Relaxed structures from a DFT study of the etch step (*N)2(*NH)SiF + HF(g) + HF(g) → (*N)(*NH)SiF2 + *NH + HF(g) (HF breaking the Si-N back bond (to *N), with a second HF as the proton's relay) on β-Si3N4(0001) with 6.0 NH2 and 6.0 NH per nm²

They can include metastable forms and reference structures, such as a clean host or a free molecule. Learned potentials proposed many of the starting structures, and made any amorphous part.

A slab (F3H45N68Si45), relaxed in r2SCAN+rVV10 with the first 60 atoms held:
161
Lattice="13.1581 0 0 -6.5791 11.3953 0 0 0 25" pbc="T T F"
H 10.907 0.976 6
H 6.859 1.361 6
H 1.971 1.461 6
H 4.328 4.775 6
H 0.28 5.159 6
H 8.55 5.26 6
H -2.251 8.573 6
H 6.859 8.958 6
H 1.971 9.058 6
H 4.546 1.866 6.36
H -0.657 2.727 6.36
H 9.269 3.005 6.359
H -2.033 5.664 6.36
H 5.922 6.525 6.36
H 2.689 6.803 6.359
H 4.546 9.463 6.36
H -0.657 10.323 6.36
H -3.89 10.602 6.359
N 8.772 0 7.197
Si 10.487 0.212 7.197
Si 7.731 1.379 7.197
Si 1.52 2.207 7.197
N -0.203 2.392 7.197
N 4.609 2.426 7.197
N 8.752 2.779 7.197
N 2.193 3.798 7.197
Si 3.908 4.011 7.197
Si 1.152 5.177 7.197
Si 8.099 6.006 7.197
N -1.97 6.225 7.197
N 6.376 6.191 7.197
N 2.173 6.577 7.197
N -4.386 7.597 7.197
Si -2.672 7.809 7.197
Si 7.731 8.975 7.197
Si 1.52 9.804 7.197
N -0.203 9.989 7.197
N 4.609 10.023 7.197
N -4.406 10.375 7.197
N 4.386 0 8.649
N 10.985 1.02 8.649
N 1.97 1.372 8.649
N 6.783 1.406 8.649
Si 5.059 1.591 8.649
Si -1.152 2.42 8.649
Si 9.251 3.586 8.649
N -2.193 3.799 8.649
N 4.406 4.818 8.649
N 0.203 5.205 8.649
N 8.549 5.171 8.649
Si -1.52 5.389 8.649
Si 5.427 6.218 8.649
Si 2.672 7.384 8.649
N 4.386 7.597 8.649
N -2.173 8.617 8.649
N 1.97 8.969 8.649
N 6.782 9.003 8.649
Si 5.059 9.188 8.649
Si -1.152 10.017 8.649
Si -3.908 11.183 8.649
N 8.772 0.001 10.129
Si 10.493 0.2 10.105
Si 7.74 1.391 10.103
Si 1.506 2.217 10.085
N -0.218 2.393 10.097
N 4.617 2.416 10.096
N 8.761 2.793 10.095
Si 3.917 4.001 10.104
Si 1.157 5.197 10.105
Si 8.085 6.004 10.103
N -1.956 6.211 10.095
N 6.358 6.182 10.095
N 2.18 6.593 10.095
N -4.385 7.594 10.125
Si -2.665 7.797 10.103
Si 7.737 8.982 10.102
Si 1.506 9.806 10.103
N -0.219 9.99 10.094
N 4.617 10.011 10.093
N -4.402 10.389 10.093
N 2.193 3.806 10.151
N 1.982 1.393 11.525
N 6.794 9.004 11.55
N 4.387 0 11.649
N 10.989 1.001 11.559
N 6.795 1.421 11.557
Si 5.077 1.582 11.552
Si -1.166 2.401 11.561
Si 9.247 3.602 11.56
N 4.403 4.801 11.565
N 0.218 5.212 11.563
N 8.532 5.175 11.556
Si -1.51 5.385 11.56
Si 5.417 6.212 11.558
Si 2.671 7.406 11.554
N 4.386 7.599 11.645
N -2.173 8.604 11.553
N 1.952 8.974 11.556
Si 5.078 9.188 11.556
Si -1.163 10.002 11.558
Si -3.908 11.192 11.552
N -2.188 3.794 11.656
N -0.141 2.395 12.941
N 4.546 2.452 12.928
N 8.751 2.727 12.939
N 6.424 6.225 12.936
N -2.036 6.261 12.925
N 2.187 6.511 12.927
N -0.153 10.011 12.935
N 4.571 10.055 12.934
N -4.443 10.345 12.922
Si 10.484 0.23 13.036
Si 7.726 1.361 13.021
Si 1.534 2.197 12.959
Si 3.928 4.037 13.04
Si 1.117 5.193 13.04
Si 8.121 6.016 13.019
Si -2.691 7.841 13.023
Si 7.714 8.972 13.023
Si 1.542 9.805 13.024
N 8.774 0 13.181
N -4.394 7.609 13.176
N 2.188 3.793 13.303
H 9.51 2.68 13.62
H -2.45 5.63 13.612
H 2.921 6.502 13.633
H 6.092 6.916 13.61
H 4.2 9.421 13.64
H -0.518 10.65 13.639
H 4.314 1.828 13.692
H -0.497 3.012 13.67
H -3.832 10.476 13.721
F 2.046 1.36 14.223
N 10.901 1.13 14.439
N 6.727 1.309 14.434
N 4.381 4.92 14.437
N 0.108 5.153 14.418
N 8.684 5.186 14.423
N -2.235 8.716 14.435
N 6.72 8.892 14.433
N 2.096 8.971 14.428
H 5.351 5.185 14.523
H -0.602 5.864 14.498
H 6.164 2.12 14.643
H 8.388 4.232 14.565
H 1.76 8.035 14.6
H -1.253 8.878 14.602
H 6.114 9.682 14.607
H 11.859 1.32 14.697
H 2.164 3.676 14.779
H 10.355 0.919 15.261
H 7.21 0.994 15.265
H 3.975 4.639 15.318
H 0.512 4.904 15.309
H 8.651 5.718 15.281
H -2.713 8.441 15.281
H 7.233 8.654 15.271
H 2.115 9.518 15.277
F 2.129 3.609 15.819
H 0.875 2.647 16.138
F 0.04 2.215 16.241

A slab (F3H45N68Si45), relaxed in r2SCAN+rVV10 with the first 60 atoms held:
161
Lattice="13.1581 0 0 -6.5791 11.3953 0 0 0 25" pbc="T T F"
H 10.907 0.976 6
H 6.859 1.361 6
H 1.971 1.461 6
H 4.328 4.775 6
H 0.28 5.159 6
H 8.55 5.26 6
H -2.251 8.573 6
H 6.859 8.958 6
H 1.971 9.058 6
H 4.546 1.866 6.36
H -0.657 2.727 6.36
H 9.269 3.005 6.359
H -2.033 5.664 6.36
H 5.922 6.525 6.36
H 2.689 6.803 6.359
H 4.546 9.463 6.36
H -0.657 10.323 6.36
H -3.89 10.602 6.359
N 8.772 0 7.197
Si 10.487 0.212 7.197
Si 7.731 1.379 7.197
Si 1.52 2.207 7.197
N -0.203 2.392 7.197
N 4.609 2.426 7.197
N 8.752 2.779 7.197
N 2.193 3.798 7.197
Si 3.908 4.011 7.197
Si 1.152 5.177 7.197
Si 8.099 6.006 7.197
N -1.97 6.225 7.197
N 6.376 6.191 7.197
N 2.173 6.577 7.197
N -4.386 7.597 7.197
Si -2.672 7.809 7.197
Si 7.731 8.975 7.197
Si 1.52 9.804 7.197
N -0.203 9.989 7.197
N 4.609 10.023 7.197
N -4.406 10.375 7.197
N 4.386 0 8.649
N 10.985 1.02 8.649
N 1.97 1.372 8.649
N 6.783 1.406 8.649
Si 5.059 1.591 8.649
Si -1.152 2.42 8.649
Si 9.251 3.586 8.649
N -2.193 3.799 8.649
N 4.406 4.818 8.649
N 0.203 5.205 8.649
N 8.549 5.171 8.649
Si -1.52 5.389 8.649
Si 5.427 6.218 8.649
Si 2.672 7.384 8.649
N 4.386 7.597 8.649
N -2.173 8.617 8.649
N 1.97 8.969 8.649
N 6.782 9.003 8.649
Si 5.059 9.188 8.649
Si -1.152 10.017 8.649
Si -3.908 11.183 8.649
N 8.772 0.002 10.127
Si 10.492 0.202 10.104
Si 7.738 1.391 10.102
Si 1.505 2.212 10.087
N -0.219 2.39 10.099
N 4.613 2.411 10.096
N 8.761 2.792 10.095
N 2.192 3.8 10.123
Si 3.913 4 10.101
Si 1.16 5.193 10.102
Si 8.086 6.006 10.101
N -1.963 6.21 10.096
N 6.362 6.191 10.093
N 2.182 6.592 10.096
N -4.387 7.598 10.126
Si -2.667 7.796 10.1
Si 7.738 8.988 10.1
Si 1.507 9.808 10.101
N -0.22 9.991 10.095
N 4.617 10.012 10.093
N -4.398 10.391 10.105
N 1.959 1.381 11.538
N 10.988 1.002 11.559
N 6.79 1.417 11.554
Si 5.072 1.585 11.556
Si -1.16 2.399 11.567
Si 9.252 3.601 11.558
N 4.41 4.805 11.552
N 0.217 5.221 11.554
N 8.542 5.176 11.552
Si -1.5 5.383 11.558
Si 5.419 6.208 11.556
Si 2.668 7.407 11.557
N 4.388 7.599 11.649
N -2.176 8.603 11.554
N 1.955 8.979 11.553
N 6.795 9.027 11.552
Si 5.071 9.189 11.557
Si -1.163 10.003 11.557
Si -3.92 11.199 11.573
N -2.185 3.793 11.658
N -2.2 11.391 11.664
N 4.556 2.464 12.93
N 8.746 2.731 12.938
N 6.427 6.207 12.934
N -1.999 6.253 12.942
N 2.16 6.547 12.942
N -0.157 10.011 12.937
N 4.558 10.055 12.936
Si 10.475 0.234 13.031
Si 7.721 1.366 13.017
Si 1.546 2.262 12.952
N -0.142 2.385 12.954
Si 3.899 4.042 13.02
Si 1.134 5.185 13.025
Si 8.122 6.004 13.017
Si -2.675 7.815 13.017
Si 7.71 8.941 13.017
Si 1.54 9.808 13.02
N -4.412 10.343 13.005
N 2.193 3.826 13.146
N 8.767 0.004 13.174
N -4.381 7.598 13.164
H -3.555 10.142 13.537
H 9.502 2.682 13.621
H -2.4 5.622 13.635
H 2.904 6.514 13.637
H 6.092 6.886 13.62
H 4.145 9.422 13.62
H -0.503 10.679 13.623
H 4.297 1.842 13.687
H -0.498 3.025 13.663
F 2.099 1.464 14.229
N 10.883 1.136 14.438
N 6.723 1.304 14.43
N 4.324 4.927 14.434
N 0.158 5.073 14.434
N 8.693 5.189 14.426
N -2.263 8.748 14.406
N 6.677 8.825 14.393
N 2.102 8.988 14.431
H 6.014 9.578 14.516
H 6.139 2.105 14.623
H 8.391 4.238 14.579
H 5.296 5.144 14.594
H 1.779 8.048 14.601
H -1.293 8.96 14.583
H 11.847 1.292 14.698
H -0.503 5.801 14.654
H -4.774 10.895 14.706
H 10.353 0.878 15.259
H 7.215 1.015 15.265
H 3.857 4.634 15.281
H 0.588 4.679 15.257
H 8.655 5.732 15.277
H -2.769 8.54 15.255
H 7.186 8.681 15.256
H 2.1 9.541 15.276
F -4.848 10.843 15.667
H 0.792 0.739 16.075
F 0.156 1.398 16.302

A slab (F3H45N68Si45), relaxed in r2SCAN+rVV10 with the first 60 atoms held:
161
Lattice="13.1581 0 0 -6.5791 11.3953 0 0 0 25" pbc="T T F"
H 10.907 0.976 6
H 6.859 1.361 6
H 1.971 1.461 6
H 4.328 4.775 6
H 0.28 5.159 6
H 8.55 5.26 6
H -2.251 8.573 6
H 6.859 8.958 6
H 1.971 9.058 6
H 4.546 1.866 6.36
H -0.657 2.727 6.36
H 9.269 3.005 6.359
H -2.033 5.664 6.36
H 5.922 6.525 6.36
H 2.689 6.803 6.359
H 4.546 9.463 6.36
H -0.657 10.323 6.36
H -3.89 10.602 6.359
N 8.772 0 7.197
Si 10.487 0.212 7.197
Si 7.731 1.379 7.197
Si 1.52 2.207 7.197
N -0.203 2.392 7.197
N 4.609 2.426 7.197
N 8.752 2.779 7.197
N 2.193 3.798 7.197
Si 3.908 4.011 7.197
Si 1.152 5.177 7.197
Si 8.099 6.006 7.197
N -1.97 6.225 7.197
N 6.376 6.191 7.197
N 2.173 6.577 7.197
N -4.386 7.597 7.197
Si -2.672 7.809 7.197
Si 7.731 8.975 7.197
Si 1.52 9.804 7.197
N -0.203 9.989 7.197
N 4.609 10.023 7.197
N -4.406 10.375 7.197
N 4.386 0 8.649
N 10.985 1.02 8.649
N 1.97 1.372 8.649
N 6.783 1.406 8.649
Si 5.059 1.591 8.649
Si -1.152 2.42 8.649
Si 9.251 3.586 8.649
N -2.193 3.799 8.649
N 4.406 4.818 8.649
N 0.203 5.205 8.649
N 8.549 5.171 8.649
Si -1.52 5.389 8.649
Si 5.427 6.218 8.649
Si 2.672 7.384 8.649
N 4.386 7.597 8.649
N -2.173 8.617 8.649
N 1.97 8.969 8.649
N 6.782 9.003 8.649
Si 5.059 9.188 8.649
Si -1.152 10.017 8.649
Si -3.908 11.183 8.649
N 8.772 0.001 10.13
Si 10.492 0.2 10.103
Si 7.738 1.391 10.106
Si 1.506 2.216 10.085
N -0.218 2.393 10.096
N 4.617 2.414 10.098
N 8.761 2.793 10.096
Si 3.917 3.999 10.103
Si 1.157 5.196 10.104
Si 8.086 6.006 10.102
N -1.955 6.212 10.095
N 6.359 6.184 10.093
N 2.179 6.593 10.095
N -4.385 7.595 10.125
Si -2.664 7.797 10.104
Si 7.737 8.983 10.102
Si 1.505 9.806 10.103
N -0.219 9.989 10.094
N 4.617 10.011 10.093
N -4.402 10.39 10.094
N 2.193 3.805 10.151
N 1.979 1.393 11.528
N 4.387 -0.001 11.647
N 10.991 1.001 11.557
N 6.795 1.42 11.56
Si 5.077 1.582 11.558
Si -1.167 2.404 11.557
Si 9.245 3.602 11.56
N 4.402 4.804 11.56
N 0.219 5.211 11.565
N 8.536 5.177 11.554
Si -1.51 5.387 11.56
Si 5.418 6.214 11.555
Si 2.669 7.406 11.555
N 4.386 7.599 11.645
N -2.171 8.603 11.553
N 1.951 8.974 11.556
N 6.794 9.006 11.551
Si 5.078 9.187 11.555
Si -1.163 10.003 11.558
Si -3.908 11.192 11.554
N -2.19 3.796 11.656
N -0.143 2.412 12.938
N 4.548 2.454 12.932
N 8.746 2.729 12.939
N 6.43 6.231 12.927
N -2.028 6.261 12.929
N 2.184 6.515 12.933
N -0.155 10.009 12.935
N 4.567 10.053 12.934
N -4.444 10.347 12.925
Si 10.476 0.227 13.025
Si 7.719 1.365 13.032
Si 1.533 2.201 12.96
Si 3.938 4.04 13.036
Si 1.121 5.192 13.038
Si 8.124 6.017 13.017
Si -2.685 7.842 13.027
Si 7.717 8.971 13.023
Si 1.539 9.806 13.023
N 8.771 0.001 13.179
N -4.388 7.609 13.177
N 2.194 3.795 13.303
H 9.492 2.701 13.633
H -0.481 3.082 13.629
H -2.442 5.631 13.617
H 2.931 6.488 13.627
H 6.096 6.918 13.605
H 4.179 9.42 13.631
H -0.514 10.66 13.632
H 4.366 1.858 13.734
H -3.833 10.483 13.724
F 2 1.359 14.235
N 10.915 1.13 14.428
N 6.74 1.283 14.443
N 4.389 4.957 14.412
N 0.115 5.123 14.426
N 8.68 5.186 14.424
N -2.235 8.716 14.437
N 6.72 8.886 14.43
N 2.099 8.975 14.427
H 5.367 5.199 14.479
H -0.582 5.846 14.528
H 11.894 1.29 14.612
H 8.353 4.243 14.577
H 1.773 8.033 14.589
H -1.259 8.902 14.611
H 6.094 9.661 14.593
H 6.106 2.017 14.717
H 2.192 3.68 14.763
H 7.177 0.874 15.255
H 10.425 0.868 15.271
H 4.017 4.659 15.303
H 0.548 4.879 15.305
H 8.646 5.729 15.275
H -2.728 8.472 15.283
H 7.227 8.654 15.274
H 2.087 9.518 15.279
F 2.223 3.604 15.81
H 3.379 2.53 16.042
F 4.188 2.035 16.064

A slab (F2H44N68Si45), relaxed in r2SCAN+rVV10 with the first 60 atoms held:
159
Lattice="13.1581 0 0 -6.5791 11.3953 0 0 0 25" pbc="T T F"
H 10.907 0.976 6
H 6.859 1.361 6
H 1.971 1.461 6
H 4.328 4.775 6
H 0.28 5.159 6
H 8.55 5.26 6
H -2.251 8.573 6
H 6.859 8.958 6
H 1.971 9.058 6
H 4.546 1.866 6.36
H -0.657 2.727 6.36
H 9.269 3.005 6.359
H -2.033 5.664 6.36
H 5.922 6.525 6.36
H 2.689 6.803 6.359
H 4.546 9.463 6.36
H -0.657 10.323 6.36
H -3.89 10.602 6.359
N 8.772 0 7.197
Si 10.487 0.212 7.197
Si 7.731 1.379 7.197
Si 1.52 2.207 7.197
N -0.203 2.392 7.197
N 4.609 2.426 7.197
N 8.752 2.779 7.197
N 2.193 3.798 7.197
Si 3.908 4.011 7.197
Si 1.152 5.177 7.197
Si 8.099 6.006 7.197
N -1.97 6.225 7.197
N 6.376 6.191 7.197
N 2.173 6.577 7.197
N -4.386 7.597 7.197
Si -2.672 7.809 7.197
Si 7.731 8.975 7.197
Si 1.52 9.804 7.197
N -0.203 9.989 7.197
N 4.609 10.023 7.197
N -4.406 10.375 7.197
N 4.386 0 8.649
N 10.985 1.02 8.649
N 1.97 1.372 8.649
N 6.783 1.406 8.649
Si 5.059 1.591 8.649
Si -1.152 2.42 8.649
Si 9.251 3.586 8.649
N -2.193 3.799 8.649
N 4.406 4.818 8.649
N 0.203 5.205 8.649
N 8.549 5.171 8.649
Si -1.52 5.389 8.649
Si 5.427 6.218 8.649
Si 2.672 7.384 8.649
N 4.386 7.597 8.649
N -2.173 8.617 8.649
N 1.97 8.969 8.649
N 6.782 9.003 8.649
Si 5.059 9.188 8.649
Si -1.152 10.017 8.649
Si -3.908 11.183 8.649
N 8.775 0.009 10.133
Si 10.498 0.206 10.11
Si 7.738 1.396 10.101
Si 1.511 2.217 10.085
N -0.213 2.388 10.11
N 4.63 2.422 10.093
N 8.765 2.791 10.095
Si 3.913 4.003 10.108
Si 1.156 5.197 10.116
Si 8.081 5.994 10.106
N -1.96 6.207 10.094
N 6.353 6.165 10.101
N 2.181 6.595 10.09
N 8.771 7.583 10.128
Si -2.667 7.791 10.1
Si 7.739 8.972 10.099
Si 1.508 9.813 10.098
N -0.217 9.989 10.095
N 4.622 10.016 10.094
N -4.399 10.369 10.086
N 2.192 3.804 10.151
N 2.034 1.36 11.457
Si 5.076 1.581 11.547
Si 2.687 7.421 11.531
N 1.966 8.988 11.547
Si 5.089 9.183 11.549
Si -3.902 11.165 11.543
N 10.999 1 11.579
N 6.794 1.432 11.56
Si -1.133 2.398 11.581
Si 9.26 3.597 11.555
N -2.177 3.788 11.649
N 4.37 4.8 11.583
N 0.22 5.243 11.58
N 8.533 5.164 11.558
Si -1.505 5.384 11.559
Si 5.406 6.194 11.565
N 4.401 7.601 11.629
N -2.174 8.596 11.552
N 6.8 8.999 11.55
Si -1.16 9.994 11.558
N -2.181 11.386 11.659
H 2.621 1.977 12.01
N 4.461 2.449 12.9
N 8.762 2.716 12.936
N -2.058 6.248 12.92
N 6.417 6.199 12.941
N 2.212 6.561 12.905
N -0.153 9.99 12.936
N 4.572 10.039 12.938
N -4.428 10.317 12.919
Si 10.471 0.203 13.03
Si 7.723 1.359 13.019
Si 8.113 6 13.019
Si -2.701 7.832 13.02
Si 7.716 8.959 13.023
Si 1.539 9.792 13.022
N -0.258 2.389 13.077
Si 3.842 4.043 13.06
Si 1.115 5.286 13.076
N 8.758 7.591 13.184
N 2.184 11.389 13.182
N 2.118 3.876 13.344
H 4.189 1.809 13.637
H 9.486 2.724 13.648
H -2.472 5.618 13.605
H 2.913 6.592 13.639
H 6.078 6.872 13.628
H 4.183 9.398 13.628
H -0.521 10.625 13.642
H -3.816 10.455 13.714
H -1 2.558 13.758
Si 1.197 2.575 13.907
F 2.143 1.338 14.243
N 6.704 1.325 14.413
N 8.672 5.167 14.43
N -2.234 8.696 14.438
N 6.718 8.876 14.433
N 2.092 8.969 14.437
N 10.885 1.034 14.505
N 4.362 4.887 14.458
N 0.222 5.51 14.514
H -0.616 6.067 14.457
H 6.09 2.111 14.572
H 8.322 4.233 14.587
H 5.337 5.098 14.597
H 1.721 8.048 14.63
H -1.248 8.84 14.599
H 6.081 9.642 14.592
H 11.828 0.95 14.858
H 0.162 4.793 15.218
H 10.233 0.83 15.251
H 7.153 1.04 15.272
H 3.856 4.725 15.314
H 8.632 5.717 15.277
H -2.701 8.399 15.282
H 7.229 8.653 15.276
H 2.086 9.539 15.272
F 0.672 2.835 15.416

A slab (F2H44N68Si45), relaxed in r2SCAN+rVV10 with the first 60 atoms held:
159
Lattice="13.1581 0 0 -6.5791 11.3953 0 0 0 25" pbc="T T F"
H 10.907 0.976 6
H 6.859 1.361 6
H 1.971 1.461 6
H 4.328 4.775 6
H 0.28 5.159 6
H 8.55 5.26 6
H -2.251 8.573 6
H 6.859 8.958 6
H 1.971 9.058 6
H 4.546 1.866 6.36
H -0.657 2.727 6.36
H 9.269 3.005 6.359
H -2.033 5.664 6.36
H 5.922 6.525 6.36
H 2.689 6.803 6.359
H 4.546 9.463 6.36
H -0.657 10.323 6.36
H -3.89 10.602 6.359
N 8.772 0 7.197
Si 10.487 0.212 7.197
Si 7.731 1.379 7.197
Si 1.52 2.207 7.197
N -0.203 2.392 7.197
N 4.609 2.426 7.197
N 8.752 2.779 7.197
N 2.193 3.798 7.197
Si 3.908 4.011 7.197
Si 1.152 5.177 7.197
Si 8.099 6.006 7.197
N -1.97 6.225 7.197
N 6.376 6.191 7.197
N 2.173 6.577 7.197
N -4.386 7.597 7.197
Si -2.672 7.809 7.197
Si 7.731 8.975 7.197
Si 1.52 9.804 7.197
N -0.203 9.989 7.197
N 4.609 10.023 7.197
N -4.406 10.375 7.197
N 4.386 0 8.649
N 10.985 1.02 8.649
N 1.97 1.372 8.649
N 6.783 1.406 8.649
Si 5.059 1.591 8.649
Si -1.152 2.42 8.649
Si 9.251 3.586 8.649
N -2.193 3.799 8.649
N 4.406 4.818 8.649
N 0.203 5.205 8.649
N 8.549 5.171 8.649
Si -1.52 5.389 8.649
Si 5.427 6.218 8.649
Si 2.672 7.384 8.649
N 4.386 7.597 8.649
N -2.173 8.617 8.649
N 1.97 8.969 8.649
N 6.782 9.003 8.649
Si 5.059 9.188 8.649
Si -1.152 10.017 8.649
Si -3.908 11.183 8.649
N 8.771 0.013 10.133
Si 10.493 0.21 10.109
Si 7.733 1.399 10.105
Si 1.507 2.214 10.095
N -0.22 2.409 10.113
N 4.597 2.411 10.093
N 8.764 2.794 10.098
N 2.188 3.8 10.148
Si 3.905 4.004 10.108
Si 1.154 5.195 10.117
Si 8.079 5.992 10.105
N -1.96 6.211 10.093
N 6.352 6.168 10.1
N 2.18 6.594 10.09
N 8.77 7.575 10.13
Si -2.67 7.795 10.099
Si 7.745 8.965 10.093
Si 1.508 9.816 10.096
N -0.216 9.992 10.092
N 4.62 10.021 10.093
N -4.355 10.329 10.072
N 1.881 1.274 11.482
Si 2.686 7.426 11.53
N 1.965 8.994 11.545
N 6.801 9.009 11.544
Si 5.088 9.186 11.545
Si -3.883 11.149 11.531
N 4.395 0.004 11.643
N 10.994 1.01 11.575
N 6.783 1.445 11.559
Si 5.058 1.6 11.559
Si -1.153 2.421 11.573
Si 9.251 3.603 11.558
N 4.372 4.8 11.575
N 0.218 5.247 11.582
N 8.527 5.167 11.56
Si -1.505 5.397 11.561
Si 5.404 6.195 11.562
N 4.4 7.604 11.626
N -2.178 8.606 11.551
Si -1.161 10.002 11.552
N -2.187 3.803 11.658
H 0.997 1.017 11.92
N 4.476 2.454 12.923
N 8.756 2.719 12.938
N 6.416 6.206 12.936
N -2.059 6.26 12.921
N 2.208 6.579 12.91
N -0.158 10.003 12.931
N 4.574 10.047 12.933
N -4.441 10.329 12.914
Si 10.463 0.206 13.024
Si 7.712 1.365 13.019
N -0.229 2.345 13.044
Si 3.837 4.036 13.049
Si 8.11 6.008 13.019
Si -2.701 7.842 13.02
Si 7.713 8.962 13.02
Si 1.534 9.799 13.019
Si 1.115 5.301 13.081
N 8.758 0.002 13.174
N 8.757 7.599 13.182
N 2.12 3.9 13.336
H 4.066 1.799 13.578
H -2.464 5.628 13.609
H 2.926 6.581 13.63
H 6.065 6.863 13.632
H 4.183 9.407 13.624
H -0.519 10.643 13.635
H 9.469 2.755 13.659
H -3.842 10.485 13.717
H -0.968 2.37 13.753
Si 1.231 2.581 13.874
F 2.166 1.345 14.256
N 6.698 1.314 14.412
N 4.346 4.916 14.437
N 8.664 5.175 14.432
N -2.238 8.711 14.435
N 6.719 8.883 14.431
N 2.089 8.984 14.436
N 10.903 1.027 14.5
H 6.014 2.048 14.531
N 0.222 5.52 14.518
H -0.608 6.09 14.463
H 8.293 4.25 14.596
H 5.328 5.082 14.593
H 1.738 8.054 14.623
H -1.254 8.863 14.597
H 6.073 9.641 14.595
H 11.816 0.846 14.896
H 10.208 0.917 15.226
H 0.134 4.781 15.196
H 7.139 1.065 15.285
H 3.841 4.73 15.29
H 8.632 5.73 15.276
H -2.708 8.423 15.282
H 7.224 8.65 15.274
H 2.068 9.551 15.272
F 0.669 2.836 15.375

A slab (F2H44N68Si45), relaxed in r2SCAN+rVV10 with the first 60 atoms held:
159
Lattice="13.1581 0 0 -6.5791 11.3953 0 0 0 25" pbc="T T F"
H 10.907 0.976 6
H 6.859 1.361 6
H 1.971 1.461 6
H 4.328 4.775 6
H 0.28 5.159 6
H 8.55 5.26 6
H -2.251 8.573 6
H 6.859 8.958 6
H 1.971 9.058 6
H 4.546 1.866 6.36
H -0.657 2.727 6.36
H 9.268 3.005 6.359
H -2.033 5.664 6.36
H 5.922 6.525 6.36
H 2.69 6.803 6.359
H 4.546 9.463 6.36
H -0.657 10.323 6.36
H -3.89 10.602 6.359
N 8.772 0 7.197
Si 10.487 0.212 7.197
Si 7.731 1.378 7.197
Si 1.52 2.207 7.197
N -0.203 2.392 7.197
N 4.609 2.426 7.197
N 8.752 2.779 7.197
N 2.193 3.798 7.197
Si 3.908 4.011 7.197
Si 1.152 5.177 7.197
Si 8.099 6.006 7.197
N -1.97 6.225 7.197
N 6.376 6.19 7.197
N 2.173 6.577 7.197
N -4.386 7.597 7.197
Si -2.672 7.809 7.197
Si 7.731 8.975 7.197
Si 1.52 9.804 7.197
N -0.203 9.989 7.197
N 4.609 10.023 7.197
N -4.406 10.375 7.197
N 4.386 0 8.649
N 10.985 1.02 8.649
N 1.97 1.372 8.649
N 6.782 1.406 8.649
Si 5.059 1.591 8.649
Si -1.152 2.42 8.649
Si 9.251 3.586 8.649
N -2.193 3.798 8.649
N 4.406 4.818 8.649
N 0.203 5.205 8.649
N 8.549 5.171 8.649
Si -1.52 5.39 8.649
Si 5.427 6.218 8.649
Si 2.672 7.384 8.649
N 4.386 7.597 8.649
N -2.173 8.617 8.649
N 1.97 8.969 8.649
N 6.782 9.003 8.649
Si 5.059 9.188 8.649
Si -1.152 10.017 8.649
Si -3.908 11.183 8.649
N 8.771 0.014 10.134
Si 10.493 0.21 10.109
Si 7.732 1.4 10.105
Si 1.507 2.214 10.095
N -0.22 2.409 10.114
N 4.597 2.411 10.093
N 8.764 2.794 10.098
N 2.188 3.801 10.148
Si 3.905 4.003 10.108
Si 1.154 5.195 10.118
Si 8.078 5.992 10.106
N -1.96 6.211 10.093
N 6.352 6.167 10.1
N 2.18 6.594 10.091
N 8.769 7.575 10.13
Si -2.67 7.795 10.1
Si 7.745 8.965 10.093
Si 1.508 9.816 10.097
N -0.216 9.992 10.093
N 4.62 10.021 10.093
N -4.355 10.328 10.072
N 1.885 1.275 11.48
Si 2.686 7.427 11.53
N 1.965 8.994 11.546
N 6.801 9.009 11.544
Si 5.088 9.186 11.545
Si -3.884 11.149 11.531
N 4.395 0.003 11.644
N 10.994 1.01 11.577
N 6.782 1.446 11.56
Si 5.057 1.6 11.56
Si -1.153 2.421 11.574
Si 9.251 3.603 11.559
N 4.371 4.801 11.576
N 0.218 5.247 11.583
N 8.527 5.167 11.561
Si -1.506 5.397 11.561
Si 5.404 6.195 11.563
N 4.4 7.604 11.626
N -2.178 8.606 11.552
Si -1.162 10.002 11.552
N -2.187 3.803 11.658
H 1.007 1.034 11.936
N 4.475 2.454 12.923
N 8.756 2.719 12.938
N 6.416 6.206 12.937
N -2.06 6.26 12.921
N 2.208 6.581 12.91
N -0.159 10.002 12.932
N 4.574 10.047 12.933
N -4.443 10.331 12.915
Si 10.462 0.205 13.024
Si 7.711 1.366 13.02
N -0.228 2.342 13.045
Si 3.836 4.037 13.05
Si 8.11 6.009 13.019
Si -2.702 7.843 13.021
Si 7.712 8.963 13.02
Si 1.533 9.799 13.02
Si 1.114 5.304 13.081
N 8.757 0.003 13.174
N 8.757 7.6 13.182
N 2.118 3.902 13.338
H 4.065 1.799 13.579
H -2.464 5.628 13.61
H 2.924 6.584 13.631
H 6.064 6.862 13.633
H 4.184 9.407 13.624
H -0.521 10.641 13.636
H 9.469 2.757 13.66
H -3.844 10.488 13.718
H -0.969 2.347 13.753
Si 1.227 2.587 13.881
F 2.161 1.35 14.261
N 6.698 1.314 14.413
N 4.346 4.916 14.438
N 8.663 5.176 14.433
N -2.24 8.711 14.437
N 6.718 8.883 14.431
N 2.09 8.984 14.437
N 10.906 1.024 14.501
H 6.014 2.046 14.538
N 0.221 5.525 14.519
H -0.609 6.095 14.462
H 8.291 4.251 14.597
H 5.328 5.081 14.595
H 1.738 8.056 14.626
H -1.256 8.86 14.603
H 6.073 9.641 14.595
H 11.814 0.827 14.902
H 10.206 0.935 15.224
H 0.131 4.785 15.196
H 7.135 1.052 15.284
H 3.839 4.732 15.291
H 8.629 5.733 15.276
H -2.713 8.422 15.281
H 7.223 8.649 15.274
H 2.073 9.553 15.273
F 0.664 2.843 15.38
